Relaxed surfaces of CaSi3Co3ZrMgNa (P4mm)

Miller indices refer to the conventional cell with roughly a = 3.8 Å, c = 25.6 Å. A slab's termination, or an adsorbate's site, needn't be the most stable one. Unless it was free, the lattice is the bulk crystal's, which may come from another functional.

A (100) slab (6 Ca, 18 Co, 6 Mg, 6 Na, 18 Si and 6 Zr atoms), relaxed in r2SCAN+rVV10 with the first 20 atoms held:
60
Lattice="3.7535 0 0 0 25.6095 0 0 0 24.4038" pbc="T T F"
Na 0 0.15 11.264
Ca 0 5.5 11.264
Co 1.877 7.974 11.264
Si 0 9.159 11.264
Si 0 11.511 11.264
Co 1.877 12.717 11.264
Zr 0 15.083 11.264
Co 1.877 17.46 11.264
Si 0 18.668 11.264
Mg 0 22.051 11.264
Na 1.877 2.678 13.14
Si 1.877 6.767 13.14
Co 0 7.974 13.14
Zr 1.877 10.351 13.14
Co 0 12.717 13.14
Si 1.877 13.923 13.14
Si 1.877 16.275 13.14
Co 0 17.46 13.14
Ca 1.877 19.916 13.14
Mg 1.877 23.637 13.14
Ca 0 6.329 6.977
Si 0 18.02 7.097
Si 0 11.739 7.348
Si 0 9.295 7.38
Mg 0 22.024 7.376
Na 0 0.006 7.487
Co 1.877 17.085 7.521
Co 1.877 12.825 7.613
Zr 0 15.078 7.623
Co 1.877 8.229 7.679
Na 1.877 3.162 8.959
Ca 1.877 19.654 9.044
Si 1.877 6.782 9.343
Zr 1.877 10.462 9.309
Co 0 8.052 9.366
Co 0 12.721 9.418
Co 0 17.401 9.38
Mg 1.877 23.498 9.357
Si 1.877 13.921 9.457
Si 1.877 16.241 9.487
Si 0 9.204 14.91
Co 1.877 8.044 15.027
Si 0 11.531 14.959
Co 1.877 12.732 14.992
Co 1.877 17.425 15.028
Si 0 18.692 15.033
Na 0 0.084 15.102
Zr 0 15.015 15.084
Mg 0 21.785 15.089
Ca 0 5.841 15.393
Co 0 17.31 16.744
Zr 1.877 10.358 16.771
Co 0 12.669 16.789
Mg 1.877 23.405 16.785
Co 0 8.39 16.887
Na 1.877 2.663 17.027
Si 1.877 13.773 17.029
Si 1.877 16.216 16.999
Ca 1.877 19.443 17.244
Si 1.877 7.494 17.356

A (101) slab (6 Ca, 18 Co, 6 Mg, 6 Na, 18 Si and 6 Zr atoms), relaxed in r2SCAN+rVV10 with the first 23 atoms held:
60
Lattice="3.7535 0 0 0 25.8831 0 0 0 27.0589" pbc="T T F"
Co 0 7.073 11.399
Mg 0 21.274 11.583
Zr 1.877 9.425 11.744
Co 0 11.766 12.087
Na 0 24.943 12.121
Si 1.877 12.959 12.262
Si 1.877 15.286 12.603
Co 0 16.459 12.775
Ca 0 4.354 12.897
Ca 1.877 18.889 13.131
Co 1.877 6.801 13.256
Si 0 7.974 13.428
Mg 1.877 22.571 13.67
Si 0 10.3 13.769
Co 1.877 11.494 13.944
Na 1.877 1.289 14.345
Zr 0 13.835 14.287
Co 1.877 16.187 14.632
Si 0 17.382 14.807
Si 1.877 5.334 14.938
Co 0 6.528 15.113
Mg 0 20.73 15.297
Zr 1.877 8.881 15.457
Si 1.877 7.341 7.101
Co 0 8.117 7.735
Zr 1.877 10.032 8.139
Si 1.877 13.4 8.397
Co 0 12.275 8.479
Ca 0 5.419 8.775
Si 1.877 15.811 8.783
Ca 1.877 19.128 9.112
Co 0 16.873 9.173
Co 1.877 7.463 9.513
Si 0 8.571 9.828
Si 0 10.875 10.118
Mg 1.877 23.027 10.051
Co 1.877 12.064 10.257
Na 1.877 2.035 10.446
Zr 0 14.34 10.499
Co 1.877 16.707 10.905
Si 1.877 5.893 11.134
Si 0 17.949 11.087
Co 0 11.215 15.775
Si 1.877 12.408 15.927
Si 1.877 14.72 16.212
Na 0 24.067 16.162
Co 0 15.857 16.482
Co 1.877 6.436 16.836
Ca 0 4.323 17.095
Ca 1.877 18.016 17.059
Si 0 7.462 17.239
Si 0 9.856 17.595
Co 1.877 11.004 17.561
Mg 1.877 21.364 17.753
Zr 0 13.378 17.875
Na 1.877 0.744 18.147
Co 1.877 15.315 18.276
Si 0 16.249 18.825
Mg 0 19.322 19.491
Na 0 23.252 19.741

A (101) slab (10 Ca, 30 Co, 10 Mg, 10 Na, 30 Si and 10 Zr atoms), relaxed in r2SCAN+rVV10 with the first 23 atoms held:
100
Lattice="3.7535 0 0 0 25.8831 0 0 0 34.4866" pbc="T T F"
Co 0 6.528 15.113
Mg 0 20.73 15.297
Zr 1.877 8.881 15.457
Co 0 11.222 15.801
Na 0 24.399 15.835
Si 1.877 12.415 15.975
Si 1.877 14.742 16.316
Co 0 15.915 16.488
Ca 0 3.809 16.611
Ca 1.877 18.345 16.845
Co 1.877 6.256 16.97
Si 0 7.43 17.142
Mg 1.877 22.026 17.384
Si 0 9.756 17.483
Co 1.877 10.95 17.657
Zr 0 13.291 18.001
Na 1.877 0.745 18.059
Co 1.877 15.643 18.345
Si 0 16.837 18.52
Si 1.877 4.79 18.652
Co 0 5.984 18.827
Mg 0 20.185 19.011
Zr 1.877 8.336 19.171
Si 1.877 7.544 7.088
Co 0 8.313 7.747
Zr 1.877 10.245 8.134
Si 1.877 13.323 8.358
Ca 0 5.575 8.642
Co 0 12.255 8.561
Si 1.877 15.75 8.707
Ca 1.877 18.845 8.817
Co 0 16.755 9.158
Co 1.877 7.578 9.5
Si 0 8.654 9.86
Mg 1.877 22.864 10.037
Si 0 10.937 10.244
Na 1.877 2.228 10.303
Co 1.877 12.115 10.351
Zr 0 14.317 10.505
Co 1.877 16.666 10.862
Si 1.877 5.929 11.035
Si 0 17.934 11.013
Mg 0 20.846 11.206
Co 0 7.087 11.368
Zr 1.877 9.492 11.801
Na 0 25 11.932
Co 0 11.839 12.215
Si 1.877 13.007 12.354
Si 1.877 15.324 12.609
Co 0 16.482 12.748
Ca 0 4.415 12.794
Ca 1.877 18.851 13.084
Co 1.877 6.763 13.19
Si 0 7.953 13.417
Mg 1.877 22.409 13.363
Si 0 10.287 13.801
Co 1.877 11.491 13.987
Na 1.877 1.354 14.233
Zr 0 13.871 14.314
Co 1.877 16.207 14.637
Si 0 17.386 14.802
Si 1.877 5.336 14.917
Co 0 10.69 19.477
Si 1.877 11.89 19.656
Na 0 23.819 19.889
Si 1.877 14.219 20.028
Co 0 15.406 20.234
Ca 0 3.32 20.424
Ca 1.877 17.776 20.595
Co 1.877 5.706 20.715
Si 0 6.875 20.858
Si 0 9.195 21.134
Co 1.877 10.368 21.266
Mg 1.877 21.199 21.316
Zr 0 12.72 21.652
Co 1.877 15.119 22.052
Si 0 16.303 22.341
Na 1.877 0.595 22.421
Si 1.877 4.298 22.487
Co 0 5.555 22.618
Zr 1.877 7.919 22.983
Mg 0 19.268 23.044
Co 0 10.13 23.126
Si 1.877 11.309 23.228
Si 1.877 13.593 23.597
Na 0 22.817 23.779
Co 0 14.685 23.919
Co 1.877 5.515 24.317
Ca 1.877 16.756 24.644
Ca 0 3.474 24.77
Si 0 6.511 24.769
Co 1.877 10.031 24.937
Si 0 8.943 25.114
Zr 0 12.089 25.307
Mg 1.877 20.073 25.447
Co 1.877 14.049 25.696
Na 1.877 25.55 25.878
Si 0 14.957 26.296
Mg 0 17.977 27.073
Na 0 22.081 27.33

A (113) slab (10 Ca, 30 Co, 10 Mg, 10 Na, 30 Si and 10 Zr atoms), relaxed in r2SCAN+rVV10 with the first 36 atoms held:
100
Lattice="5.3083 0 0 2.6541 26.8187 0 0 0 27.552" pbc="T T F"
Ca 5.308 3.676 11.493
Zr 2.654 13.615 11.803
Mg 2.654 22.571 11.808
Si 2.654 4.886 11.869
Si 5.308 14.753 12.157
Co 1.327 10.962 12.368
Co 3.981 10.962 12.368
Na 5.308 24.598 12.439
Si 5.308 7.17 12.579
Zr 2.654 8.308 12.933
Si 2.654 17.038 12.867
Na 5.308 0.194 13.189
Ca 5.308 18.23 13.238
Si 5.308 9.416 13.277
Co 1.327 5.644 13.494
Co 3.981 5.644 13.494
Co 3.981 15.491 13.776
Co 6.635 15.491 13.776
Mg 2.654 20.269 13.872
Ca 2.654 2.888 14.027
Si 2.654 11.719 13.993
Zr 5.308 12.827 14.338
Mg 5.308 21.783 14.343
Si 5.308 4.098 14.403
Si 2.654 13.965 14.691
Co 1.327 10.174 14.902
Co 3.981 10.174 14.902
Na 2.654 23.81 14.973
Si 2.654 6.382 15.113
Si 5.308 16.25 15.402
Zr 5.308 7.52 15.467
Na 5.308 26.224 15.724
Si 2.654 8.628 15.811
Ca 2.654 17.442 15.773
Co 1.327 4.856 16.029
Co 3.981 4.856 16.029
Si 5.308 8.858 7.447
Si 2.654 18.461 7.694
Ca 5.308 19.688 7.824
Na 5.308 2.158 8.082
Zr 2.654 9.816 8.112
Si 5.308 11.01 8.227
Co 1.29 7.434 8.49
Co 4.018 7.434 8.49
Co 4.036 17.1 8.732
Co 6.58 17.1 8.732
Ca 2.654 4.841 8.757
Mg 2.654 21.728 8.8
Si 2.654 13.333 8.925
Si 5.308 5.778 9.246
Mg 5.308 23.149 9.342
Zr 5.308 14.447 9.428
Si 2.654 15.576 9.539
Na 2.654 25.248 9.552
Co 1.329 11.782 9.8
Co 3.979 11.782 9.8
Si 2.654 7.965 10.119
Si 5.308 17.864 10.338
Zr 5.308 9.133 10.425
Na 2.654 1.054 10.474
Ca 2.654 18.975 10.628
Si 2.654 10.232 10.77
Co 1.314 6.419 10.951
Co 3.994 6.419 10.951
Co 3.975 16.271 11.234
Co 6.642 16.271 11.234
Mg 5.308 20.931 11.3
Si 5.308 12.506 11.464
Co 3.969 14.722 16.323
Co 6.647 14.722 16.323
Mg 5.308 19.362 16.334
Si 5.308 10.944 16.483
Ca 5.308 2.16 16.742
Zr 2.654 12.029 16.883
Mg 2.654 20.882 16.947
Si 2.654 3.293 16.966
Si 5.308 13.18 17.183
Co 1.325 9.401 17.401
Co 3.983 9.401 17.401
Na 5.308 22.967 17.639
Si 5.308 5.586 17.668
Zr 2.654 6.837 17.974
Si 2.654 15.391 18.038
Si 5.308 7.822 18.333
Na 2.654 25.57 18.522
Co 1.396 4.143 18.554
Co 3.912 4.143 18.554
Ca 5.308 16.369 18.593
Co 3.951 13.739 18.781
Co 6.665 13.739 18.781
Mg 2.654 18.497 18.916
Si 2.654 10.168 19.081
Zr 5.308 11.138 19.222
Mg 5.308 19.957 19.214
Ca 2.654 1.665 19.544
Si 5.308 2.904 19.702
Co 1.327 8.639 19.831
Co 3.982 8.639 19.831
Si 2.654 12.35 19.852
Na 2.654 21.681 20.302

A (107) slab (8 Ca, 24 Co, 8 Mg, 8 Na, 24 Si and 8 Zr atoms), relaxed in r2SCAN+rVV10 with the first 49 atoms held:
80
Lattice="3.7535 0 0 0 36.6906 0 0 0 30.4316" pbc="T T F"
Co 0 7.532 11.771
Si 0 5.346 12.217
Zr 0 10.528 12.155
Co 1.877 0.19 12.304
Co 0 13.531 12.548
Si 1.877 8.374 12.635
Zr 1.877 3.193 12.697
Si 1.877 34.694 12.75
Co 1.877 6.188 13.081
Si 0 1.017 13.153
Ca 0 32.466 13.153
Co 0 35.536 13.614
Co 1.877 12.187 13.858
Si 1.877 10.015 14.319
Ca 1.877 15.245 14.307
Co 0 4.844 14.391
Mg 1.877 20.53 14.351
Mg 0 18.08 14.526
Na 0 23.356 14.561
Si 0 13.03 14.723
Si 0 2.658 14.837
Zr 0 7.84 14.775
Co 1.877 34.192 14.924
Na 1.877 26.464 15.062
Co 0 10.843 15.168
Zr 1.877 0.505 15.317
Si 1.877 5.686 15.255
Si 1.877 32.006 15.37
Co 1.877 3.5 15.701
Ca 0 29.778 15.773
Si 0 35.02 15.773
Co 0 32.848 16.234
Co 1.877 9.499 16.478
Si 1.877 7.327 16.939
Ca 1.877 12.557 16.926
Co 0 2.156 17.011
Mg 1.877 17.842 16.971
Mg 0 15.392 17.146
Na 0 20.668 17.181
Si 0 10.342 17.342
Zr 0 5.152 17.395
Co 1.877 31.504 17.544
Si 0 36.661 17.457
Na 1.877 23.776 17.682
Co 0 8.155 17.788
Si 1.877 2.998 17.874
Zr 1.877 34.508 17.936
Co 1.877 0.812 18.321
Si 0 32.332 18.393
Si 1.877 4.301 7.713
Ca 0 1.831 7.939
Co 0 4.685 8.667
Si 0 8.146 9.579
Co 1.877 3.037 9.693
Si 1.877 0.777 10.05
Zr 1.877 6.047 10.154
Co 1.877 8.808 10.476
Ca 0 35.246 10.534
Si 0 3.726 10.601
Co 0 1.572 10.987
Si 1.877 12.677 11.671
Co 1.877 6.773 19.118
Si 1.877 4.618 19.495
Ca 1.877 9.761 19.543
Mg 1.877 15.058 19.576
Co 0 36.222 19.613
Mg 0 12.595 19.723
Na 0 17.89 19.805
Zr 0 2.288 19.938
Si 0 7.543 20.052
Na 1.877 21.057 20.317
Co 0 5.299 20.413
Si 1.877 0.183 20.511
Co 1.877 3.643 21.42
Mg 1.877 12.119 22.11
Ca 1.877 6.52 22.248
Mg 0 9.63 22.327
Si 0 4.015 22.37
Na 0 15.006 22.45
Na 1.877 18.28 22.792

A (112) slab (8 Ca, 24 Co, 8 Mg, 8 Na, 24 Si and 8 Zr atoms), relaxed in r2SCAN+rVV10 with the first 31 atoms held:
80
Lattice="5.3083 0 0 0 26.1538 0 0 0 25.599" pbc="T T F"
Zr 2.654 9.058 11.02
Mg 0 22.606 11.117
Co 1.327 16.289 11.163
Co 3.981 16.289 11.163
Si 0 10.194 11.255
Na 2.654 24.685 11.548
Si 2.654 12.556 11.745
Co 1.327 6.461 11.837
Co 3.981 6.461 11.837
Zr 0 13.692 11.98
Na 0 1.007 12.061
Si 2.654 14.858 12.222
Ca 2.654 3.77 12.634
Si 0 17.202 12.708
Co 1.327 11.106 12.799
Co 3.981 11.106 12.799
Si 0 5.01 12.891
Ca 2.654 18.424 12.961
Si 2.654 7.353 13.377
Mg 0 20.515 13.395
Zr 0 8.519 13.619
Mg 2.654 22.068 13.716
Co 1.327 15.75 13.762
Co 3.981 15.75 13.762
Si 2.654 9.655 13.854
Na 0 24.146 14.147
Si 0 12.017 14.344
Co 1.327 5.922 14.436
Co 3.981 5.922 14.436
Zr 2.654 13.153 14.579
Na 2.654 0.468 14.66
Si 0 18.101 7.417
Ca 2.654 19.318 7.409
Si 2.654 8.513 8.094
Mg 0 21.456 8.2
Zr 0 9.544 8.649
Co 1.382 16.853 8.587
Co 3.927 16.853 8.587
Mg 2.654 22.968 8.638
Si 2.654 10.735 8.666
Na 0 25.073 8.667
Si 0 13.131 9.155
Co 1.361 7.194 9.265
Co 3.948 7.194 9.265
Na 2.654 1.68 9.422
Zr 2.654 14.29 9.535
Si 0 15.422 9.554
Ca 0 4.62 9.796
Si 2.654 17.782 10.105
Si 2.654 5.643 10.211
Co 1.325 11.661 10.16
Co 3.983 11.661 10.16
Ca 0 18.895 10.283
Si 0 7.893 10.827
Mg 2.654 20.894 10.753
Si 0 14.309 14.789
Ca 0 3.314 15.42
Co 1.33 10.57 15.372
Co 3.978 10.57 15.372
Si 2.654 16.562 15.4
Si 2.654 4.46 15.526
Ca 0 17.661 15.839
Mg 2.654 19.937 15.925
Si 0 6.81 15.994
Zr 2.654 8.072 16.188
Mg 0 21.471 16.205
Co 1.344 15.032 16.328
Co 3.964 15.032 16.328
Si 0 9.095 16.452
Na 2.654 23.41 16.936
Co 1.395 5.465 17.021
Co 3.913 5.465 17.021
Si 2.654 11.505 16.966
Zr 0 12.473 17.035
Na 0 0.084 17.447
Si 2.654 13.755 17.516
Co 1.33 10.051 17.866
Co 3.978 10.051 17.866
Ca 2.654 3.11 18.261
Si 0 4.355 18.293

A (112) slab (8 Ca, 24 Co, 8 Mg, 8 Na, 24 Si and 8 Zr atoms), relaxed in r2SCAN+rVV10 with the first 33 atoms held:
80
Lattice="5.3083 0 0 0 26.1538 0 0 0 27.1434" pbc="T T F"
Na 2.654 24.685 11.548
Si 2.654 12.556 11.745
Co 1.327 6.461 11.837
Co 3.981 6.461 11.837
Zr 0 13.692 11.98
Na 0 1.007 12.061
Si 2.654 14.858 12.222
Ca 2.654 3.77 12.634
Si 0 17.202 12.708
Co 1.327 11.106 12.799
Co 3.981 11.106 12.799
Si 0 5.01 12.891
Ca 2.654 18.424 12.961
Si 2.654 7.353 13.377
Mg 0 20.515 13.395
Zr 0 8.519 13.619
Mg 2.654 22.068 13.716
Co 1.327 15.75 13.762
Co 3.981 15.75 13.762
Si 2.654 9.655 13.854
Na 0 24.146 14.147
Si 0 12.017 14.344
Co 1.327 5.922 14.436
Co 3.981 5.922 14.436
Zr 2.654 13.153 14.579
Na 2.654 0.468 14.66
Si 0 14.32 14.821
Ca 0 3.231 15.233
Si 2.654 16.663 15.307
Co 1.327 10.567 15.398
Co 3.981 10.567 15.398
Si 2.654 4.471 15.49
Ca 0 17.885 15.56
Si 0 18.075 7.406
Ca 2.654 19.268 7.393
Mg 0 21.385 8.092
Co 1.371 16.819 8.579
Co 3.937 16.819 8.579
Mg 2.654 22.89 8.609
Na 0 25.004 8.618
Si 0 13.043 9.132
Na 2.654 1.648 9.379
Zr 2.654 14.26 9.53
Si 0 15.374 9.534
Ca 0 4.72 9.849
Si 2.654 17.742 10.097
Si 2.654 5.78 10.237
Co 1.35 11.7 10.248
Co 3.958 11.7 10.248
Ca 0 18.876 10.269
Mg 2.654 20.859 10.748
Si 0 7.922 10.836
Mg 0 22.514 10.991
Zr 2.654 9.192 11.156
Si 0 10.206 11.153
Co 1.312 16.259 11.151
Co 3.997 16.259 11.151
Si 0 6.832 15.945
Mg 2.654 19.987 15.92
Zr 2.654 8.041 16.208
Mg 0 21.519 16.189
Co 1.35 15.125 16.298
Co 3.959 15.125 16.298
Si 0 9.119 16.418
Na 2.654 23.456 16.93
Co 1.337 5.425 17.022
Co 3.972 5.425 17.022
Si 2.654 11.486 17.025
Zr 0 12.506 17.031
Na 0 0.084 17.379
Si 2.654 13.799 17.444
Co 1.286 10.013 17.932
Co 4.023 10.013 17.932
Ca 2.654 2.976 18.205
Si 0 4.024 18.178
Si 2.654 6.441 18.545
Zr 0 7.443 18.667
Si 2.654 8.719 19.079
Co 1.236 5.178 19.58
Co 4.072 5.178 19.58
